Relaxed surfaces of Cs3SeS4 (P-1)

Miller indices refer to the conventional cell with roughly a = 6.7 Å, b = 10.4 Å, c = 17.7 Å, alpha = 79.7°, beta = 83.6°, gamma = 74.0°. A slab's termination, or an adsorbate's site, needn't be the most stable one. Unless it was free, the lattice is the bulk crystal's, which may come from another functional.

A (1-11) slab (60 Cs, 80 S and 20 Se atoms), relaxed in r2SCAN+rVV10 with the first 48 atoms held:
160
Lattice="13.7988 0 0 -1.3051 18.1555 0 0 0 41.2493" pbc="T T F"
S 3.888 1.824 17.435
Se 3.835 14.43 17.723
Se 10.917 14.519 17.714
Cs 0.425 1.818 17.839
Cs 10.113 11.199 17.844
Cs 3.8 5.269 17.977
S 10.661 1.103 18.346
Cs 10.075 4.534 18.331
Cs 7.16 7.969 18.295
S 6.575 11.4 18.281
Cs -0.363 7.234 18.649
Cs 7.123 1.304 18.782
Cs 3.012 10.685 18.788
Se 5.013 16.139 18.913
Se 12.096 16.229 18.903
S -0.452 10.679 19.191
S 3.53 1.353 19.395
S 11.787 1.062 20.061
S 10.256 8.217 20.156
Cs 8.688 15.983 20.176
S 12.918 4.271 20.29
Cs 1.656 15.949 20.271
S 2.576 7.31 20.544
S 3.568 3.071 20.57
S 5.495 3.78 20.705
S 4.503 8.019 20.68
S 8.952 6.819 20.959
Cs 5.111 13.297 20.978
S 11.615 2.873 21.093
Cs 11.877 13.263 21.073
S 10.084 10.028 21.189
S 4.542 9.737 21.854
S 8.523 0.411 22.058
Se 8.47 13.016 22.346
Se 1.753 13.106 22.337
Cs 5.06 0.404 22.462
Cs 0.949 9.786 22.467
Cs 8.435 3.856 22.6
Cs 11.796 6.556 22.918
S 11.21 9.987 22.903
Cs 0.911 3.12 22.954
S 0.192 17.845 22.969
Cs 4.272 5.821 23.272
Cs 7.647 9.272 23.41
Cs 10.453 18.047 23.405
Se 9.648 14.726 23.535
Se 2.932 14.816 23.526
S 4.183 9.266 23.814
S 8.628 4.768 8.053
Cs 5.169 4.927 8.531
Cs 9.126 8.252 8.783
S 1.852 3.653 9.043
Cs 11.694 3.355 9.444
Cs 0.457 6.917 9.475
Se 9.778 18.076 9.57
S 8.292 4.281 10.015
S 2.948 3.731 10.774
S 3.599 7.082 10.797
S 1.275 10.802 10.808
Cs 0.623 0.546 10.966
Cs 7.849 0.509 11.164
S 8.563 5.985 11.183
S 10.567 6.46 11.311
S 7.173 9.564 11.336
S 9.039 10.447 11.368
S -0.23 9.57 11.52
Se 11.162 0.895 11.752
S 2.609 5.543 11.762
S 1.139 12.622 11.756
Cs 2.578 15.678 12.143
Cs 9.492 15.669 12.126
S 9.02 12.26 12.355
S -0.122 3.546 12.698
Cs 5.615 12.284 13.032
Se -0.762 15.8 13.137
Se 6.018 15.772 13.193
S 6.269 2.771 13.401
Cs 9.851 3.603 13.415
Cs 5.72 6.252 13.418
Cs 13.272 6.774 13.537
Cs 2.633 9.266 13.552
S 2.037 12.608 13.634
Cs 12.299 11.99 13.887
Cs 9.053 8.513 14.05
Cs 2.794 2.742 14.273
Se 0.445 17.544 14.252
S 8.831 12.006 14.392
Se 7.238 17.412 14.438
S 13.042 2.741 14.461
S 7.128 2.522 15.253
S 5.707 9.577 15.523
Cs 10.776 17.433 15.539
Cs 3.97 17.353 15.669
S 12.797 4.296 15.843
S 8.223 5.729 15.75
S 11.827 8.746 15.957
S -0.049 9.475 16.073
S 0.859 5.088 16.229
S 4.378 8.175 16.272
S 6.878 4.272 16.365
Cs 0.448 14.663 16.351
S 5.477 11.389 16.541
Cs 7.23 14.494 16.47
S -0.075 11.189 17.245
S 6.841 18.056 24.004
S 1.29 17.856 24.708
Cs -0.463 14.751 24.779
S 1.194 6.817 24.884
Cs 6.319 14.582 24.899
S 3.693 2.915 24.977
S 7.213 6.002 25.02
S 8.121 1.615 25.177
S 10.043 2.344 25.293
S 9.074 6.794 25.406
S -0.151 5.361 25.499
Cs 2.797 11.892 25.581
S 2.365 1.512 25.726
Cs 9.79 11.812 25.71
S 0.943 8.567 25.996
S 8.829 8.348 26.788
Se -0.471 11.833 26.811
S 11.734 17.239 26.857
Cs 5.278 8.347 26.976
Se 6.321 11.702 26.997
Cs 12.818 2.577 27.199
Cs 8.267 17.255 27.362
S 4.73 16.637 27.615
Cs 5.439 1.824 27.697
Cs 8.599 4.315 27.712
Cs 2.352 4.838 27.831
Cs 12.02 7.487 27.835
S 1.803 8.319 27.848
Se 7.529 13.445 28.112
Se 0.748 13.473 28.056
Cs 1.152 16.961 28.217
S 8.193 7.544 28.552
S 11.545 16.985 28.894
Cs 4.189 13.568 29.107
Cs 11.074 13.577 29.124
S 5.463 5.546 29.487
Se 10.708 10.195 29.497
S 5.628 16.623 29.493
S 8.302 1.52 29.729
S 12.831 0.643 29.882
S 0.899 1.526 29.914
S 11.303 4.63 29.938
S 13.307 5.104 30.067
Cs 0.223 10.58 30.085
Cs 7.449 10.544 30.283
S 6.797 0.288 30.441
S 4.473 4.008 30.453
S 5.124 7.359 30.476
S -0.22 6.809 31.234
Se 10.787 11.169 31.68
Cs 7.615 4.172 31.774
Cs 10.176 7.735 31.805
S 6.22 7.436 32.206
Cs 12.745 2.838 32.467
Cs 2.902 6.163 32.719
S 13.243 6.322 33.196

A (011) slab (24 Cs, 32 S and 8 Se atoms), relaxed in r2SCAN+rVV10 with the first 34 atoms held:
64
Lattice="6.6971 0 0 0.8903 18.807 0 0 0 34.8917" pbc="T T F"
S 6.487 11.341 12.929
Se 4.654 5.613 13.09
S 6.962 9.352 13.321
S 4.981 0.48 14.234
Se 5.929 3.94 14.23
S 3.009 1.033 14.361
Cs 3.585 9.772 14.356
S 6.083 17.24 14.609
S 3.314 13.394 15.089
Cs 2.56 4.381 15.631
Cs 6.69 13.368 15.861
Cs 2.76 16.923 15.88
Cs 5.999 7.103 16.11
S 6.136 16.897 16.653
S 3.367 13.051 17.133
Cs 4.974 1.712 17.385
S 5.551 10.451 17.38
Se 2.63 7.544 17.511
S 3.579 11.004 17.507
S 1.598 2.132 18.42
Se 3.906 5.871 18.651
S 2.073 0.143 18.813
Cs 4.736 15.515 19.458
Cs 1.044 11.823 19.843
S 0.394 2.88 19.897
S 3.351 0.037 20.422
Cs 0.657 6.354 20.383
S 1.365 15.276 20.514
Cs 4.058 8.958 20.553
S 4.321 12.433 21.039
Cs 3.672 3.489 21.093
Cs 7.568 18.604 21.478
S 2.643 15.169 22.123
Se 0.81 9.441 22.285
Cs 4.19 1.657 7.687
Se 6.073 4.417 8.766
S 6.523 17.047 9.115
Se 0.697 2.473 9.291
S 6.818 15.102 9.719
Cs 1.798 11.897 10.256
S 5.103 17.958 10.309
Cs 5.063 7.767 10.466
Cs 4.412 2.519 11.4
S 5.161 11.401 11.359
S 1.156 15.01 11.519
Cs 1.275 5.076 11.63
Cs 1.712 18.532 11.579
S 1.467 8.639 11.798
Cs 4.537 14.971 12.211
S 3.079 13.176 22.489
S 6.128 4.24 23.197
Cs 6.32 14.001 23.321
Se 2.204 7.847 23.421
S 1.409 4.025 23.774
S 1.863 2.007 24.053
S 6.203 17.248 24.412
Cs 5.645 7.241 24.537
Cs 2.549 10.964 25.04
Cs 5.137 1.816 25.526
Cs 2.879 16.755 25.495
S 1.792 1.461 26.033
S 1.149 13.701 26.313
S 6.25 16.71 26.417
S 6.061 14.667 26.669

A (-113) slab (36 Cs, 48 S and 12 Se atoms), relaxed in r2SCAN+rVV10 with the first 32 atoms held:
96
Lattice="13.7988 0 0 3.4366 22.3213 0 0 0 26.9355" pbc="T T F"
Cs 2.525 9.07 12.034
S 5.448 12.62 11.95
S 3.648 5.613 12.456
S 13.706 13.008 12.564
Cs 8.801 8.951 12.842
S 8.417 1.878 12.884
S 5.62 10.75 12.872
Cs 10.113 13.543 12.867
S 6.575 14.018 12.944
Cs 5.111 17.315 12.884
Cs 11.877 17.374 12.966
Cs 4.953 2.208 13.115
S 10.024 5.681 13.095
Se 9.648 20.234 13.132
Se 16.731 20.276 13.053
S 13.667 11.073 13.329
S 8.097 5.172 13.606
S 11.74 10.564 13.841
Cs 3.012 14.037 13.82
Se 15.552 18.333 13.803
Se 8.47 18.291 13.883
S 1.39 2.228 13.991
Cs 13.323 21.192 13.97
Cs 11.651 2.702 14.069
S 2.345 5.495 14.064
Cs 12.963 7.294 14.094
S 13.347 14.368 14.052
Cs 6.291 21.252 14.051
S 8.058 3.237 14.372
S 4.317 10.633 14.479
Cs 5.44 7.175 14.901
S 2.517 3.625 14.986
Cs 11.688 6.587 8.026
S 14.748 9.34 8.108
S 8.832 9.812 8.645
S 12.037 3.338 8.781
S 7.357 21.188 9.035
Cs 4.196 5.708 9.068
Cs 5.379 10.669 9.096
S 14.873 7.566 9.187
S 1.724 10.918 9.166
Cs 14.211 14.488 9.159
Se 4.939 17.309 9.392
Se 12.014 17.28 9.38
Cs 3.962 21.057 9.394
S 8.684 7.926 9.517
Cs 7.219 14.586 9.473
S 5.659 2.766 9.61
S 3.679 2.185 9.659
Se 10.844 15.294 10.032
S 8.646 11.257 10.094
Cs 10.641 21.938 10.149
Cs 12.099 10.816 10.181
Se 3.793 15.333 10.154
S 14.156 21.637 10.166
Cs 8.547 4.251 10.26
S 6.801 7.588 10.275
Cs 8.634 18.221 10.299
Cs 15.335 18.271 10.345
S 3.525 0.273 10.453
S 11.456 2.634 10.63
S 13.48 7.495 10.708
Cs 0.824 3.923 11.009
S 11.96 0.667 11.072
Cs 7.141 12.323 15.926
S 9.804 15.578 15.864
S 8.285 8.75 16.227
S 10.308 13.611 16.305
S 4.44 15.972 16.483
Cs 9.866 20.296 16.591
Cs 16.566 20.345 16.636
S 14.963 8.658 16.661
Cs 13.217 11.994 16.676
Se 4.173 0.912 16.782
S 13.118 4.989 16.841
Cs 9.665 5.429 16.754
Cs 14.56 16.629 16.787
S 11.045 16.929 16.77
Se 10.92 0.952 16.904
S 2.306 13.479 17.325
S 4.286 14.061 17.276
S 13.08 8.319 17.419
Cs 0.746 1.66 17.462
Cs 7.44 17.51 17.541
Se 6.462 21.258 17.543
Se 13.187 21.287 17.556
S 6.891 8.679 17.749
Cs 7.553 1.758 17.776
S 6.241 5.327 17.769
Cs 2.586 5.576 17.839
Cs 3.769 10.537 17.868
S 4.045 17.378 17.901
S 9.727 12.908 18.154
S 12.932 6.433 18.29
S 7.016 6.905 18.827
Cs 10.077 9.658 18.909

A (010) slab (24 Cs, 32 S and 8 Se atoms), relaxed in r2SCAN+rVV10 with the first 34 atoms held:
64
Lattice="6.6971 0 0 -1.9629 17.5759 0 0 0 35.993" pbc="T T F"
Cs 1.861 8.802 13.131
S 2.275 12.256 13.396
Se 4.511 17.479 13.803
Se -0.91 15.457 13.899
Cs -1.144 12.15 14.734
S 0.461 6.157 14.799
S 2.698 2.45 15.212
Cs 3.837 5.73 15.443
S 0.726 2.855 15.61
Cs 2.538 14.963 15.628
S 0.514 4.795 16.361
S 3.23 9.685 16.402
Cs -0.758 17.093 17.135
S 3.018 11.625 17.154
Cs -0.093 8.75 17.32
S 1.046 12.031 17.551
Cs 4.887 2.33 18.029
S 3.282 8.324 17.964
Se 2.691 16.599 18.864
Se 3.967 14.577 18.96
S 1.468 2.224 19.367
Cs 1.882 5.678 19.632
S 5.209 4.922 20.407
Cs 0.598 14.219 20.385
Cs 3.011 11.028 20.483
S 0.11 8.944 20.879
S 0.264 2.089 21.017
S -0.365 10.844 21.585
S -0.211 3.989 21.723
Cs 3.585 1.905 22.119
S 1.388 8.011 22.195
Cs 4.036 16.289 22.217
Cs 4.714 7.254 22.97
S 5.129 10.708 23.235
Cs 2.257 3.77 8.142
Se 2.799 0.766 9.132
S 5.562 3.922 9.344
Se 0.863 15.997 9.444
Cs 5.779 7.39 9.748
Cs 4.215 17.21 9.869
S 2.463 6.476 10.486
S 4.285 3.669 10.934
Cs 0.046 13.176 10.948
S 3.943 10.597 10.962
S 3.438 12.463 11.725
S 3.786 5.537 11.764
Cs 0.872 3.487 12.253
S 5.239 9.651 12.271
Cs 3.179 0.199 12.55
Se 0.613 15.852 23.641
Se 1.988 13.907 23.877
Cs 1.723 10.479 24.559
S 3.39 4.747 24.745
S 5.427 0.953 24.978
Cs -1.285 13.281 25.332
Cs 0.082 4.11 25.42
S 3.496 1.485 25.509
S 3.453 3.398 26.302
S -0.443 8.292 26.297
Cs 2.173 15.997 26.718
S -0.739 10.162 27.203
S 3.983 10.741 27.165
Cs 2.964 7.386 27.515
S -0.396 6.776 27.682

A (-112) slab (36 Cs, 48 S and 12 Se atoms), relaxed in r2SCAN+rVV10 with the first 36 atoms held:
96
Lattice="13.7988 0 0 -1.1985 19.6465 0 0 0 29.63" pbc="T T F"
Se 1.683 3.259 12.532
Se 8.766 3.316 12.462
Se 7.587 1.265 12.826
Se 0.505 1.208 12.896
S 3.888 7.198 13.047
Cs 0.425 7.479 13.337
S 12.918 10.947 13.342
Cs 5.358 4.04 13.537
Cs 12.125 4.083 13.628
Cs 11.796 14.421 13.589
S 5.495 10.892 13.982
S 10.661 7.33 14.201
S 0.92 17.921 14.186
Cs 7.123 7.781 14.367
S 3.568 10.294 14.386
Cs 4.272 14.15 14.359
S 1.092 15.91 14.733
S 3.53 8.248 14.767
S 11.615 10.523 14.897
S 9.177 18.185 14.863
S 9.139 16.139 15.244
Cs 8.435 12.283 15.271
Cs 5.584 18.652 15.263
S 11.787 8.512 15.444
S 2.046 19.103 15.429
S 7.211 15.541 15.648
Cs 1.781 2.704 16.002
Cs 0.911 12.012 16.041
Cs 8.547 2.747 16.093
S -0.212 15.486 16.288
Cs 12.282 18.954 16.293
S 8.819 19.235 16.583
Se 13.401 5.578 16.734
Se 6.318 5.521 16.804
Se 12.222 3.527 17.098
Se 5.14 3.471 17.168
Cs 9.328 5.941 8.586
Se 2.496 19.569 8.716
Se 3.777 2.312 8.817
S 7.835 9.194 9.143
Cs 7.23 12.6 9.148
Cs 0.563 1.644 9.392
Cs 7.028 1.929 9.416
S 12.497 4.722 9.402
S 12.828 8.126 9.577
Cs 2.501 5.345 9.813
S 10.238 15.482 9.776
S 1.022 8.56 9.925
S 6.072 5.289 9.977
Cs -0.263 11.68 10.097
S 12.204 6.39 10.55
S 10.392 13.526 10.462
S 4.482 15.843 10.486
Cs 1.108 16.898 10.711
S 6.97 8.459 10.878
S 4.319 13.806 10.912
Cs 3.892 10.003 10.953
S 11.065 16.823 11.094
S 7.301 6.416 11.159
S 2.397 13.333 11.482
Cs 10.17 9.57 11.656
S 9.006 13.091 11.939
Cs 10.935 0.526 11.992
Cs 4.009 0.628 12.084
Cs 7.638 16.396 12.095
S 4.265 16.921 12.22
S 8.442 9.512 17.41
Cs 9.896 6.158 17.546
Cs 5.069 10.037 17.535
Cs 2.97 6.261 17.638
S 3.701 13.342 17.691
Cs 2.537 16.863 17.974
S 10.31 13.1 18.148
S 6.604 0.371 18.471
S 1.642 9.61 18.536
S 8.388 12.627 18.718
Cs 8.815 16.43 18.677
S 5.736 17.974 18.752
Cs 11.599 9.535 18.919
S 1.702 0.396 19.08
S 8.225 10.59 19.144
S 2.315 12.907 19.168
Cs -0.829 14.753 19.533
S 7.834 1.497 19.653
S 11.685 17.873 19.705
Cs 11.404 1.442 19.817
S 2.469 10.951 19.854
S -0.121 18.307 20.053
S 1.408 2.064 20.228
Cs 6.877 4.857 20.214
Cs 13.343 5.143 20.238
Cs 5.477 13.833 20.482
S 4.872 17.239 20.487
Se 10.128 4.475 20.813
Se 10.21 6.864 20.914
Cs 4.578 0.846 21.044
